Relaxed structures: I4/mmm Sr2ZnN2(001) on I-4 Cu2ZnSnS4(100)

4 cells of Sr2ZnN2(001) on 1 of Cu2ZnSnS4(100), with [1-10] along [010]; the film is strained by −0.7% and −0.9% in the plane and +0.5% along its normal. The learned potential PET-MAD placed the film on the substrate, for up to three pairs of terminations. DFT then relaxed up to 6 Å on each side of the interface, with the rest of the substrate held and the rest of the film rigid, and the same atoms of each slab alone.

The interface (18 Cu, 32 N, 36 S, 9 Sn, 32 Sr and 25 Zn atoms), relaxed in r2SCAN+rVV10:
152
Lattice="5.3958 0 0 0 10.7689 0 0 0 64" pbc="T T F"
S 1.843 4.797 6.898
S 3.369 6.274 7.002
Sn 2.123 8.341 8.112
Zn 5.387 5.524 8.287
Cu 2.264 3.329 8.487
Cu 0.347 10.395 8.877
S 1.499 1.409 9.42
S 4.068 4.079 9.573
S 4.008 9.297 9.585
S 1.252 6.74 9.796
Cu 2.706 5.37 10.891
Zn 2.773 10.751 10.884
Sn 0.036 2.68 10.975
Cu 5.345 8.118 11.038
S 4.066 6.667 12.242
S 1.294 9.521 12.253
S 4.011 1.289 12.368
S 1.458 4.083 12.351
Cu 0 0 13.648
Cu 2.698 2.692 13.648
Zn 0 5.385 13.648
Sn 2.698 8.077 13.648
S 1.393 1.3 14.918
S 3.968 4.085 14.953
S 4.125 9.469 15.041
S 1.305 6.684 15.075
Zn 2.698 0 16.346
Sn 0 2.692 16.346
Cu 2.698 5.385 16.346
Cu 0 8.077 16.346
S 4.091 6.684 17.616
S 1.428 4.085 17.739
S 1.27 9.469 17.651
S 4.003 1.3 17.773
Cu 0 0 19.044
Cu 2.698 2.692 19.044
Zn 0 5.385 19.044
Sn 2.698 8.077 19.044
S 1.393 1.3 20.314
S 3.968 4.085 20.349
S 4.125 9.469 20.437
S 1.305 6.684 20.471
Zn 2.698 0 21.742
Sn 0 2.692 21.742
Cu 2.698 5.385 21.742
Cu 0 8.077 21.742
S 4.091 6.684 23.012
S 1.27 9.469 23.047
S 1.428 4.085 23.134
S 4.003 1.3 23.169
Cu 0 0 24.44
Cu 2.698 2.692 24.44
Zn 0 5.385 24.44
Sn 2.698 8.077 24.44
S 1.362 1.328 25.689
S 3.982 4.066 25.744
S 4.119 9.481 25.821
S 1.307 6.689 25.854
Zn 2.623 0.006 27.103
Cu 2.718 5.416 27.132
Sn 0.016 2.703 27.196
Cu 5.392 8.075 27.154
S 4.1 6.691 28.377
S 1.344 9.405 28.415
S 1.467 4.136 28.515
S 3.918 1.294 28.591
Cu 4.899 10.215 29.29
Cu 3.116 3.174 29.593
Zn 0.079 5.534 29.888
Sn 3.108 8.387 29.933
S 1.488 6.942 31.101
S 4.328 4.05 31.163
Sr 3.018 5.563 33.382
Sr 3.052 0.211 33.457
Sr 0.287 2.95 33.508
Sr 0.374 8.233 33.522
N 0.34 0.203 33.926
N 3.082 8.368 34.005
N 2.963 2.795 34.051
N 0.323 5.591 34.086
Zn 0.354 0.2 35.734
Zn 3.013 2.854 35.832
Zn 3.072 8.303 35.796
Zn 0.344 5.582 35.861
N 0.357 0.192 37.571
N 3.057 8.268 37.626
N 3.054 2.885 37.657
N 0.357 5.577 37.682
Sr 3.055 0.191 37.758
Sr 0.35 2.885 37.775
Sr 3.053 5.577 37.767
Sr 0.36 8.269 37.77
Sr 0.356 0.192 40.152
Sr 3.054 2.884 40.152
Sr 0.356 5.576 40.152
Sr 3.054 8.269 40.152
N 3.055 0.191 40.357
N 0.357 2.883 40.357
N 3.055 5.575 40.357
N 0.357 8.267 40.357
Zn 3.054 0.192 42.185
Zn 0.356 2.884 42.185
Zn 3.054 5.576 42.185
Zn 0.356 8.268 42.185
N 3.056 0.193 44.013
N 0.358 2.885 44.013
N 3.056 5.577 44.013
N 0.358 8.269 44.013
Sr 0.357 0.193 44.217
Sr 3.055 2.885 44.217
Sr 0.357 5.577 44.217
Sr 3.055 8.27 44.217
Sr 3.054 0.192 46.576
Sr 0.356 2.884 46.576
Sr 3.054 5.576 46.576
Sr 0.356 8.269 46.576
N 0.357 0.191 46.781
N 3.055 2.883 46.781
N 0.357 5.575 46.781
N 3.055 8.267 46.781
Zn 0.356 0.192 48.609
Zn 3.054 2.884 48.609
Zn 0.356 5.576 48.609
Zn 3.054 8.268 48.609
N 0.358 0.193 50.437
N 3.056 2.885 50.437
N 0.358 5.577 50.437
N 3.056 8.269 50.437
Sr 3.055 0.193 50.641
Sr 0.357 2.885 50.641
Sr 3.055 5.577 50.641
Sr 0.357 8.27 50.641
Sr 0.353 0.192 52.995
Sr 3.051 2.884 52.995
Sr 0.353 5.576 52.995
Sr 3.051 8.268 52.995
N 3.054 0.19 53.182
N 0.356 2.882 53.182
N 3.054 5.574 53.182
N 0.356 8.266 53.182
Zn 3.056 0.193 55.006
Zn 0.358 2.885 55.006
Zn 3.056 5.577 55.006
Zn 0.358 8.27 55.006
N 3.06 0.194 56.826
N 0.362 2.886 56.826
N 3.06 5.578 56.826
N 0.362 8.271 56.826
Sr 0.363 0.196 57.127
Sr 3.061 2.888 57.127
Sr 0.363 5.58 57.127
Sr 3.061 8.273 57.127

The strained slab of I4/mmm Sr2ZnN2(001) alone (32 N, 32 Sr and 16 Zn atoms), relaxed in r2SCAN+rVV10:
80
Lattice="5.3958 0 0 0 10.7689 0 0 0 38.4" pbc="T T F"
Sr 3.062 0.194 7.515
Sr 0.364 2.886 7.515
Sr 3.062 5.579 7.515
Sr 0.364 8.271 7.515
N 0.363 0.195 7.758
N 3.06 2.888 7.758
N 0.362 5.58 7.758
N 3.06 8.272 7.757
Zn 0.362 0.19 9.582
Zn 3.061 2.883 9.582
Zn 0.363 5.575 9.582
Zn 3.06 8.267 9.582
N 0.362 0.186 11.404
N 3.06 2.878 11.404
N 0.362 5.57 11.404
N 3.06 8.262 11.403
Sr 3.061 0.187 11.613
Sr 0.363 2.879 11.613
Sr 3.061 5.571 11.613
Sr 0.363 8.264 11.613
Sr 0.363 0.186 13.954
Sr 3.061 2.878 13.954
Sr 0.363 5.571 13.954
Sr 3.061 8.263 13.954
N 3.061 0.185 14.159
N 0.363 2.877 14.159
N 3.061 5.57 14.159
N 0.363 8.262 14.159
Zn 3.06 0.186 15.987
Zn 0.362 2.878 15.987
Zn 3.06 5.571 15.987
Zn 0.362 8.263 15.987
N 3.062 0.187 17.815
N 0.364 2.879 17.815
N 3.062 5.571 17.815
N 0.364 8.264 17.815
Sr 0.364 0.187 18.019
Sr 3.062 2.879 18.019
Sr 0.364 5.572 18.019
Sr 3.062 8.264 18.019
Sr 3.061 0.186 20.378
Sr 0.363 2.878 20.378
Sr 3.061 5.571 20.378
Sr 0.363 8.263 20.378
N 0.363 0.185 20.584
N 3.061 2.877 20.584
N 0.363 5.57 20.584
N 3.061 8.262 20.584
Zn 0.362 0.186 22.411
Zn 3.06 2.878 22.411
Zn 0.362 5.571 22.411
Zn 3.06 8.263 22.411
N 0.364 0.187 24.239
N 3.062 2.879 24.239
N 0.364 5.571 24.239
N 3.062 8.264 24.239
Sr 3.062 0.187 24.443
Sr 0.364 2.879 24.443
Sr 3.062 5.572 24.443
Sr 0.364 8.264 24.443
Sr 0.359 0.186 26.797
Sr 3.057 2.878 26.797
Sr 0.359 5.57 26.797
Sr 3.057 8.263 26.797
N 3.06 0.184 26.984
N 0.362 2.876 26.984
N 3.06 5.569 26.984
N 0.362 8.261 26.984
Zn 3.063 0.187 28.808
Zn 0.365 2.88 28.808
Zn 3.063 5.572 28.808
Zn 0.365 8.264 28.808
N 3.066 0.188 30.628
N 0.368 2.881 30.628
N 3.066 5.573 30.628
N 0.368 8.265 30.628
Sr 0.369 0.19 30.929
Sr 3.067 2.883 30.929
Sr 0.369 5.575 30.929
Sr 3.067 8.267 30.929

The interface (18 Cu, 32 N, 36 S, 9 Sn, 32 Sr and 25 Zn atoms), relaxed in r2SCAN+rVV10:
152
Lattice="5.3958 0 0 0 10.7689 0 0 0 64" pbc="T T F"
S 1.429 9.623 6.606
S 3.938 6.584 6.671
Sn 2.661 8.156 7.92
Cu 0.255 10.191 8.313
Zn 5.148 5.97 8.371
Cu 2.686 2.675 9.138
S 1.24 1.166 9.464
S 4.138 4.163 9.516
S 1.423 6.748 9.614
S 4.058 9.38 9.595
Cu 2.729 5.372 10.891
Cu 0.019 8.05 10.875
Zn 2.709 10.719 10.889
Sn 0.029 2.676 10.979
S 4.102 6.687 12.191
S 1.262 9.462 12.229
S 1.463 4.11 12.325
S 3.975 1.28 12.354
Cu 0 0 13.617
Cu 2.698 2.692 13.617
Zn 0 5.385 13.617
Sn 2.698 8.077 13.617
S 1.393 1.3 14.888
S 3.968 4.085 14.922
S 1.305 6.684 15.045
S 4.125 9.469 15.01
Zn 2.698 0 16.315
Sn 0 2.692 16.315
Cu 2.698 5.385 16.315
Cu 0 8.077 16.315
S 4.091 6.684 17.586
S 1.27 9.469 17.62
S 4.003 1.3 17.743
S 1.428 4.085 17.708
Cu 0 0 19.013
Cu 2.698 2.692 19.013
Zn 0 5.385 19.013
Sn 2.698 8.077 19.013
S 1.393 1.3 20.283
S 3.968 4.085 20.318
S 1.305 6.684 20.441
S 4.125 9.469 20.406
Zn 2.698 0 21.711
Sn 0 2.692 21.711
Cu 2.698 5.385 21.711
Cu 0 8.077 21.711
S 4.091 6.684 22.981
S 1.27 9.469 23.016
S 4.003 1.3 23.138
S 1.428 4.085 23.104
Cu 0 0 24.409
Cu 2.698 2.692 24.409
Zn 0 5.385 24.409
Sn 2.698 8.077 24.409
S 1.493 1.211 25.637
S 3.869 4.179 25.669
S 4.157 9.444 25.818
S 1.275 6.703 25.852
Sn 5.34 2.643 26.987
Cu 2.621 5.357 27.132
Zn 2.719 10.727 27.13
Cu 5.368 8.047 27.177
S 3.973 6.721 28.427
S 1.341 9.382 28.455
S 1.284 4.156 28.572
S 4.082 1.143 28.654
Cu 2.695 2.674 29.047
Zn 0.269 5.888 29.61
Cu 5.166 10.259 29.687
Sn 2.772 8.168 30.041
S 1.366 6.693 31.359
S 4.083 9.564 31.456
Sr 5.276 2.596 33.898
Sr 2.56 5.325 33.898
Sr 5.284 7.993 33.854
Sr 2.597 10.652 33.902
N 2.58 2.608 34.247
N 5.251 5.261 34.274
N 5.317 10.729 34.306
N 2.584 7.987 34.351
Zn 2.576 2.596 36.059
Zn 5.261 5.276 36.081
Zn 2.578 7.977 36.142
Zn 5.285 10.68 36.106
N 2.573 2.586 37.891
N 5.27 5.279 37.91
N 5.269 10.661 37.931
N 2.573 7.97 37.964
Sr 5.271 2.587 38.083
Sr 2.571 5.279 38.087
Sr 5.271 7.971 38.089
Sr 2.575 10.663 38.092
Sr 2.573 2.586 40.452
Sr 5.271 5.279 40.452
Sr 2.573 7.971 40.452
Sr 5.271 10.663 40.452
N 5.271 2.585 40.657
N 2.573 5.277 40.657
N 5.271 7.97 40.657
N 2.573 10.662 40.657
Zn 5.271 2.586 42.484
Zn 2.573 5.278 42.484
Zn 5.271 7.971 42.484
Zn 2.573 10.663 42.484
N 5.272 2.587 44.312
N 2.574 5.279 44.312
N 5.272 7.971 44.312
N 2.574 10.664 44.312
Sr 2.574 2.587 44.516
Sr 5.272 5.279 44.516
Sr 2.574 7.972 44.516
Sr 5.272 10.664 44.516
Sr 5.271 2.586 46.876
Sr 2.573 5.279 46.876
Sr 5.271 7.971 46.876
Sr 2.573 10.663 46.876
N 2.573 2.585 47.081
N 5.271 5.277 47.081
N 2.573 7.97 47.081
N 5.271 10.662 47.081
Zn 2.573 2.586 48.908
Zn 5.271 5.278 48.908
Zn 2.573 7.971 48.908
Zn 5.271 10.663 48.908
N 2.574 2.587 50.736
N 5.272 5.279 50.736
N 2.574 7.971 50.736
N 5.272 10.664 50.736
Sr 5.272 2.587 50.94
Sr 2.574 5.279 50.94
Sr 5.272 7.972 50.94
Sr 2.574 10.664 50.94
Sr 2.569 2.586 53.294
Sr 5.267 5.278 53.294
Sr 2.569 7.97 53.294
Sr 5.267 10.663 53.294
N 5.27 2.584 53.482
N 2.572 5.276 53.482
N 5.27 7.969 53.482
N 2.572 10.661 53.482
Zn 5.273 2.587 55.306
Zn 2.575 5.279 55.306
Zn 5.273 7.972 55.306
Zn 2.575 10.664 55.306
N 5.276 2.588 57.126
N 2.578 5.28 57.126
N 5.276 7.973 57.126
N 2.578 10.665 57.126
Sr 2.579 2.59 57.426
Sr 5.277 5.283 57.426
Sr 2.579 7.975 57.426
Sr 5.277 10.667 57.426
